Relaxed point defects in Te6Ca8As4MgCd3 (Pm)

Each is one defect in a periodic cell, named by the atoms that it adds and removes. Nearby atoms may have rearranged, and its site needn't be the most stable one. Unless it was free, the lattice is the bulk crystal's, which may come from another functional.

One As vacancy (As15Ca32Cd12Mg4Te24), relaxed in r2SCAN+rVV10:
87
Lattice="7.6646 -8.8577 0.0004 7.6646 8.8577 0.0004 0.0073 0 18.1903" pbc="T T T"
Te 3.822 2.214 0.009
Ca 6.389 -6.643 1.849
Ca 10.215 -4.421 1.864
Ca 6.388 -2.213 1.855
Ca 2.55 -0.008 1.863
Ca 10.217 0.002 1.866
Ca 6.39 2.214 1.861
Ca 10.217 4.427 1.866
Ca 6.388 6.642 1.855
Te 8.93 -6.643 3.687
Te 5.12 -4.43 3.704
Te 8.934 -2.211 3.716
Te 5.117 -0.003 3.705
Te 12.785 0.001 3.705
Te 8.934 2.214 3.72
Te 5.117 4.431 3.705
Te 8.934 6.64 3.716
Ca 3.827 -2.215 5.55
Ca 3.806 2.214 5.531
Ca 11.493 2.214 5.546
Ca 7.686 -4.44 5.593
Ca 11.492 -2.214 5.55
Ca 0.021 0.011 5.593
Ca 7.671 -0.004 5.609
Ca 7.671 4.432 5.609
As 6.383 -6.643 7.285
As 10.248 -4.459 7.257
As 6.341 -2.212 7.287
As 2.583 0.03 7.257
As 10.279 -0.002 7.265
As 6.331 2.214 7.276
As 10.279 4.431 7.265
As 6.341 6.641 7.287
Cd 8.962 -2.245 8.136
Cd 8.936 2.214 8.116
Cd 8.962 6.674 8.136
Cd 8.949 -6.643 8.248
Mg 5.142 -4.453 8.188
Mg 5.077 0.003 8.191
Mg 12.807 0.024 8.189
Mg 5.077 4.426 8.191
Cd 6.4 2.214 10.047
Cd 6.687 -6.643 10.11
Cd 10.038 -4.698 10.138
Cd 6.382 -2.196 10.056
Cd 10.232 -0.001 10.053
Cd 2.374 0.269 10.138
Cd 10.232 4.43 10.053
Cd 6.382 6.625 10.056
As 5.164 -4.471 10.901
As 8.959 -2.265 10.925
As 5.047 0.028 10.898
As 12.829 0.042 10.901
As 5.047 4.401 10.898
As 8.959 6.694 10.925
As 8.947 2.214 10.955
Ca 3.829 -2.203 12.592
Ca 11.493 -2.226 12.592
Ca 7.665 -0.002 12.609
Ca 11.522 2.214 12.602
Ca 7.665 4.431 12.609
Ca 7.6 -4.32 12.668
Ca 3.952 2.214 12.668
Ca 7.6 8.749 12.668
Te 6.425 -6.643 14.446
Te 10.206 -4.454 14.444
Te 2.542 0.025 14.444
Te 6.366 -2.179 14.501
Te 10.231 -0.004 14.467
Te 6.421 2.214 14.505
Te 10.231 4.433 14.467
Te 6.366 6.607 14.501
Ca 8.946 -6.643 16.339
Ca 5.112 -4.43 16.33
Ca 8.951 -2.209 16.328
Ca 12.777 0.001 16.331
Ca 8.97 2.214 16.337
Ca 8.951 6.638 16.328
Ca 5.1 0.015 16.352
Ca 5.1 4.414 16.352
Te 7.671 -4.423 18.178
Te 3.834 -2.216 18.185
Te 11.499 -2.213 18.185
Te 7.673 0.002 18.185
Te 11.51 2.214 18.187
Te 7.673 4.427 18.185
Te 7.671 8.852 18.178
